Relaxed structures: Pbam Pb3O4(100) on F-43m AlSb(110)

3 cells of Pb3O4(100) on 4 of AlSb(110), with [01-1] along [1-1-1]; the film is strained by +3.5% and +1.9% in the plane and −1.4% along its normal. The learned potential PET-MAD placed the film on the substrate, for up to three pairs of terminations. DFT then relaxed up to 6 Å on each side of the interface, with the rest of the substrate held and the rest of the film rigid, and the same atoms of each slab alone.

The interface (44 Al, 84 O, 63 Pb and 44 Sb atoms), relaxed in r2SCAN+rVV10:
235
Lattice="8.7189 6.1652 0 -8.7189 6.1652 0 0 0 60.48" pbc="T T F"
Sb -2.184 1.735 7.159
Sb 2.175 1.735 7.159
Sb -2.184 7.9 7.159
Sb 2.175 7.9 7.159
Al -0.007 0.486 7.969
Al -4.366 6.652 7.969
Al -0.007 6.652 7.969
Al 4.353 6.652 7.969
Al -2.177 3.056 9.487
Al 2.182 3.056 9.487
Al -2.177 9.221 9.487
Al 2.182 9.221 9.487
Sb -4.357 4.606 9.626
Sb 0.002 4.606 9.626
Sb 4.361 4.606 9.626
Sb 0.002 10.772 9.626
Sb -2.178 1.57 11.74
Sb 2.181 1.571 11.74
Sb -2.178 7.736 11.74
Sb 2.181 7.736 11.74
Al -0.001 0.02 11.785
Al -4.36 6.186 11.785
Al -0.001 6.186 11.785
Al 4.359 6.186 11.785
Al -2.18 3.083 13.942
Al 2.18 3.083 13.942
Sb -4.359 4.624 13.942
Sb 0 4.624 13.942
Sb 4.359 4.624 13.942
Al -2.18 9.248 13.942
Al 2.18 9.248 13.942
Sb 0 10.789 13.942
Al 0 0 16.122
Sb -2.18 1.541 16.122
Sb 2.18 1.541 16.122
Al -4.359 6.165 16.122
Al 0 6.165 16.122
Al 4.359 6.165 16.122
Sb -2.18 7.706 16.122
Sb 2.18 7.707 16.122
Al -2.18 3.083 18.302
Al 2.18 3.083 18.302
Sb -4.359 4.624 18.302
Sb 0 4.624 18.302
Sb 4.359 4.624 18.302
Al -2.18 9.248 18.302
Al 2.18 9.248 18.302
Sb 0 10.789 18.302
Al 0 0 20.481
Sb -2.18 1.541 20.481
Sb 2.18 1.541 20.481
Al -4.359 6.165 20.481
Al 0 6.165 20.481
Al 4.359 6.165 20.481
Sb -2.18 7.706 20.481
Sb 2.18 7.707 20.481
Al -2.18 3.083 22.661
Al 2.18 3.083 22.661
Sb -4.359 4.624 22.661
Sb 0 4.624 22.661
Sb 4.359 4.624 22.661
Al -2.18 9.248 22.661
Al 2.18 9.248 22.661
Sb 0 10.789 22.661
Sb -2.16 1.548 24.838
Al -4.34 6.191 24.811
Al 4.373 6.177 24.834
Sb -6.554 7.689 24.813
Sb -2.141 7.698 24.844
Sb 2.166 7.651 24.772
Al 0.002 12.313 24.847
Al -0.002 6.096 24.912
Sb -4.336 4.54 26.929
Sb 4.344 4.563 26.948
Al 2.154 9.222 26.885
Al 2.161 3.043 26.989
Al -2.089 3.056 27.039
Al -2.125 9.336 26.955
Sb 0.06 10.844 27.063
Sb 0.027 4.672 27.228
Al -4.507 6.519 28.628
Sb -2.166 7.671 29.068
Sb 2.312 7.879 29.102
Al 3.938 5.814 29.243
Sb 6.111 7.566 29.178
Sb 2.202 1.799 29.33
Al -8.244 5.903 29.443
Al 0.182 6.383 29.416
O 7.691 6.653 29.935
O -2.688 2.7 30.581
O 3.637 4.903 30.692
O 1.01 11.042 30.734
O -2.362 8.712 30.766
O 0.143 6.042 31.117
Pb -4.277 9.235 31.916
Pb -1.023 10.823 32.056
Pb 1.816 8.754 32.156
Pb -0.645 2.217 32.33
Pb -3.457 4.215 32.314
Pb 1.708 4.896 32.297
Pb -6.438 6.214 32.335
Pb 4.755 6.713 32.279
Pb -1.437 7.106 32.606
O 0.132 0.201 33.211
O -5.606 4.206 33.175
O 5.354 4.729 33.179
O 2.671 6.701 33.189
O -0.266 8.907 33.194
O -2.698 2.343 33.425
O -0.079 2.959 34.538
O -3.005 5.023 34.545
O -0.019 6.214 34.548
O 2.895 4.167 34.648
O -5.937 7.036 34.574
O -2.854 8.247 34.607
Pb 5.077 4.139 35.439
Pb -1.404 1.143 35.529
Pb -4.295 3.191 35.518
Pb -1.058 4.674 35.64
Pb -7.22 5.249 35.571
Pb 2.157 6.171 35.582
Pb 1.856 2.62 35.661
Pb -3.984 6.753 35.651
Pb -0.753 8.248 35.716
O 0.733 1.064 36.589
O -2.173 3.119 36.589
O -5.079 5.174 36.589
O 0.909 4.39 36.701
O -1.997 6.445 36.701
O -4.904 8.501 36.701
O 6.716 6.437 37.861
O 3.81 8.492 37.861
O 0.904 10.547 37.861
O 3.634 5.175 37.978
O 0.728 7.23 37.978
O -2.179 9.285 37.978
Pb -0.725 2.088 38.904
Pb -3.632 4.143 38.904
Pb -6.538 6.198 38.904
Pb 4.405 3.186 39.021
Pb 1.499 5.241 39.021
Pb 4.749 6.747 38.958
Pb -1.407 7.296 39.021
Pb 1.842 8.802 38.958
Pb -1.064 10.857 38.958
O 0.053 0.096 39.944
O -2.854 2.151 39.944
O -5.76 4.206 39.944
O 5.685 4.998 40.054
O 2.778 7.053 40.054
O -0.128 9.108 40.054
O -0.123 2.949 41.223
O -3.029 5.004 41.223
O -5.935 7.059 41.223
O 2.96 4.211 41.336
O 0.053 6.266 41.336
O -2.853 8.321 41.336
Pb -1.401 1.129 42.258
Pb 1.845 2.639 42.322
Pb -4.307 3.184 42.258
Pb -1.061 4.695 42.322
Pb -7.213 5.239 42.258
Pb -3.967 6.75 42.322
Pb 5.089 4.148 42.373
Pb 2.183 6.203 42.373
Pb -0.723 8.258 42.373
O 0.733 1.064 43.302
O -2.173 3.119 43.302
O -5.079 5.174 43.302
O 0.909 4.39 43.413
O -1.997 6.445 43.413
O -4.904 8.501 43.413
O 6.716 6.437 44.574
O 3.81 8.492 44.574
O 0.904 10.547 44.574
O 3.634 5.175 44.691
O 0.728 7.23 44.691
O -2.179 9.285 44.691
Pb -0.725 2.088 45.617
Pb -3.632 4.143 45.617
Pb -6.538 6.198 45.617
Pb 4.405 3.186 45.734
Pb 1.499 5.241 45.734
Pb 4.749 6.747 45.67
Pb -1.407 7.296 45.734
Pb 1.842 8.802 45.67
Pb -1.064 10.857 45.67
O 0.053 0.096 46.657
O -2.854 2.151 46.657
O -5.76 4.206 46.657
O 5.685 4.998 46.767
O 2.778 7.053 46.767
O -0.128 9.108 46.767
O -0.123 2.949 47.936
O -3.029 5.004 47.936
O -5.935 7.059 47.936
O 2.96 4.211 48.049
O 0.053 6.266 48.049
O -2.853 8.321 48.049
Pb -1.411 1.125 48.995
Pb 1.837 2.634 49.032
Pb -4.318 3.18 48.995
Pb -1.069 4.689 49.032
Pb -7.224 5.235 48.995
Pb -3.975 6.744 49.032
Pb 5.096 4.15 49.053
Pb 2.19 6.205 49.053
Pb -0.716 8.26 49.053
O 0.732 1.07 50.02
O -2.175 3.125 50.02
O -5.081 5.18 50.02
O 0.909 4.398 50.124
O -1.997 6.453 50.124
O -4.903 8.508 50.124
O 6.702 6.439 51.271
O 3.796 8.494 51.271
O 0.889 10.549 51.271
O 3.552 5.064 51.371
O 0.645 7.119 51.371
O -2.261 9.174 51.371
Pb -0.865 1.909 52.397
Pb 4.374 3.144 52.351
Pb -3.771 3.964 52.397
Pb 1.468 5.199 52.351
Pb -6.678 6.019 52.397
Pb 4.68 6.659 52.431
Pb -1.438 7.255 52.351
Pb 1.774 8.714 52.431
Pb -1.132 10.769 52.431
O 5.601 4.876 53.32
O 8.693 6.18 53.313
O 2.695 6.931 53.32
O 5.787 8.235 53.313
O -0.212 8.986 53.32
O 2.881 10.29 53.313

The strained slab of Pbam Pb3O4(100) alone (84 O and 63 Pb atoms), relaxed in r2SCAN+rVV10:
147
Lattice="8.7189 6.1652 0 -8.7189 6.1652 0 0 0 35.84" pbc="T T F"
O 3.724 5.258 6.931
O 6.809 6.537 6.926
O 0.818 7.313 6.93
O 3.903 8.592 6.927
O -2.089 9.368 6.93
O 0.997 10.647 6.928
Pb 4.828 6.818 7.831
Pb 1.922 8.873 7.831
Pb -0.984 10.928 7.831
Pb -0.69 2.096 7.862
Pb 4.563 3.361 7.853
Pb -3.596 4.151 7.862
Pb 1.657 5.417 7.853
Pb -6.502 6.207 7.862
Pb -1.249 7.472 7.853
O 0.145 0.193 8.868
O -2.762 2.249 8.869
O -5.669 4.304 8.869
O 5.71 4.982 8.977
O 2.803 7.037 8.978
O -0.102 9.093 8.978
O -0.111 2.916 10.126
O -3.017 4.971 10.126
O -5.923 7.027 10.126
O 2.97 4.191 10.229
O 0.064 6.246 10.229
O -2.842 8.301 10.229
Pb -1.382 1.12 11.171
Pb 1.864 2.626 11.207
Pb -4.288 3.175 11.171
Pb -1.042 4.681 11.207
Pb -7.195 5.231 11.171
Pb -3.949 6.736 11.207
Pb 5.105 4.124 11.264
Pb 2.198 6.179 11.264
Pb -0.708 8.234 11.265
O 0.745 1.047 12.191
O -2.161 3.102 12.191
O -5.067 5.157 12.191
O 0.921 4.373 12.303
O -1.985 6.428 12.303
O -4.891 8.483 12.303
O 6.728 6.42 13.463
O 3.822 8.475 13.463
O 0.916 10.53 13.463
O 3.646 5.158 13.58
O 0.74 7.213 13.58
O -2.167 9.268 13.58
Pb -0.713 2.071 14.506
Pb -3.62 4.126 14.506
Pb -6.526 6.181 14.506
Pb 4.417 3.169 14.623
Pb 1.511 5.224 14.623
Pb 4.761 6.73 14.56
Pb -1.395 7.279 14.623
Pb 1.854 8.785 14.56
Pb -1.052 10.84 14.56
O 0.065 0.078 15.547
O -2.841 2.133 15.547
O -5.748 4.189 15.547
O 5.697 4.981 15.656
O 2.79 7.036 15.656
O -0.116 9.091 15.656
O -0.111 2.932 16.826
O -3.017 4.987 16.826
O -5.923 7.042 16.826
O 2.972 4.194 16.939
O 0.066 6.249 16.939
O -2.841 8.304 16.939
Pb -1.388 1.112 17.86
Pb 1.857 2.622 17.924
Pb -4.295 3.167 17.86
Pb -1.049 4.678 17.924
Pb -7.201 5.222 17.86
Pb -3.955 6.732 17.924
Pb 5.101 4.131 17.975
Pb 2.195 6.186 17.975
Pb -0.711 8.241 17.975
O 0.745 1.047 18.904
O -2.161 3.102 18.904
O -5.067 5.157 18.904
O 0.921 4.373 19.016
O -1.985 6.428 19.016
O -4.891 8.483 19.016
O 6.728 6.42 20.176
O 3.822 8.475 20.176
O 0.916 10.53 20.176
O 3.646 5.158 20.293
O 0.74 7.213 20.293
O -2.167 9.268 20.293
Pb -0.713 2.071 21.219
Pb -3.62 4.126 21.219
Pb -6.526 6.181 21.219
Pb 4.417 3.169 21.336
Pb 1.511 5.224 21.336
Pb 4.761 6.73 21.273
Pb -1.395 7.279 21.336
Pb 1.854 8.785 21.273
Pb -1.052 10.84 21.273
O 0.065 0.078 22.26
O -2.841 2.133 22.26
O -5.748 4.189 22.26
O 5.697 4.981 22.369
O 2.79 7.036 22.369
O -0.116 9.091 22.369
O -0.111 2.932 23.539
O -3.017 4.987 23.539
O -5.923 7.042 23.539
O 2.972 4.194 23.652
O 0.066 6.249 23.652
O -2.841 8.304 23.652
Pb -1.399 1.108 24.598
Pb 1.849 2.617 24.635
Pb -4.306 3.163 24.598
Pb -1.057 4.672 24.635
Pb -7.212 5.218 24.598
Pb -3.963 6.727 24.635
Pb 5.108 4.133 24.655
Pb 2.202 6.188 24.655
Pb -0.704 8.243 24.655
O 0.744 1.053 25.623
O -2.163 3.108 25.623
O -5.069 5.163 25.623
O 0.921 4.381 25.726
O -1.985 6.436 25.726
O -4.891 8.491 25.726
O 6.714 6.422 26.874
O 3.808 8.477 26.874
O 0.901 10.532 26.874
O 3.564 5.047 26.973
O 0.658 7.102 26.973
O -2.249 9.157 26.973
Pb -0.853 1.892 27.999
Pb 4.386 3.127 27.953
Pb -3.759 3.947 27.999
Pb 1.48 5.182 27.953
Pb -6.666 6.002 27.999
Pb 4.692 6.642 28.033
Pb -1.426 7.237 27.953
Pb 1.786 8.697 28.033
Pb -1.12 10.752 28.033
O 5.613 4.859 28.922
O 8.706 6.162 28.916
O 2.707 6.914 28.922
O 5.799 8.217 28.916
O -0.2 8.969 28.922
O 2.893 10.273 28.916
